Relaxed crystal structures

KLi3PbO4 (P-1), relaxed in PBE:
{"group": "P-1", "cell": {"a": 6.014, "b": 6.01, "c": 7.043, "alpha": 72.12, "beta": 72.91, "gamma": 88.08}, "sites": [["K", "2i", 0.0114, 0.4864, 0.2516], ["Li", "2i", 0.1315, 0.051, 0.0913], ["Li", "2i", 0.1655, 0.0661, 0.5534], ["Li", "2i", 0.4602, 0.6844, 0.8454], ["Pb", "2i", 0.493, 0.2447, 0.7026], ["O", "2i", 0.1731, 0.883, 0.3643], ["O", "2i", 0.2336, 0.942, 0.831], ["O", "2i", 0.3277, 0.3463, 0.9695], ["O", "2i", 0.3608, 0.3624, 0.4351]]}

KNiIO6 (P-6c2), no spin, relaxed in PBE:
{"group": "P-6c2", "cell": {"a": 5.036, "c": 12.335}, "sites": [["K", "2b", 0, 0, 0.25], ["Ni", "2e", "2/3", "1/3", 0], ["I", "2c", "1/3", "2/3", 0], ["O", "12l", 0.3789, 0.0033, 0.0868]]}

K2CaXeO6 (Fm-3m), relaxed in PBE:
{"group": "Fm-3m", "cell": {"a": 8.396}, "sites": [["K", "8c", 0.25, 0.25, 0.25], ["Ca", "4b", 0.5, 0.5, 0.5], ["Xe", "4a", 0, 0, 0], ["O", "24e", 0.2226, 0, 0]]}

K2HgO2 (I4/mmm), no spin, relaxed in PBE:
{"group": "I4/mmm", "cell": {"a": 3.998, "c": 14.066}, "sites": [["K", "4e", 0, 0, 0.331], ["Hg", "2a", 0, 0, 0], ["O", "4e", 0, 0, 0.1411]]}
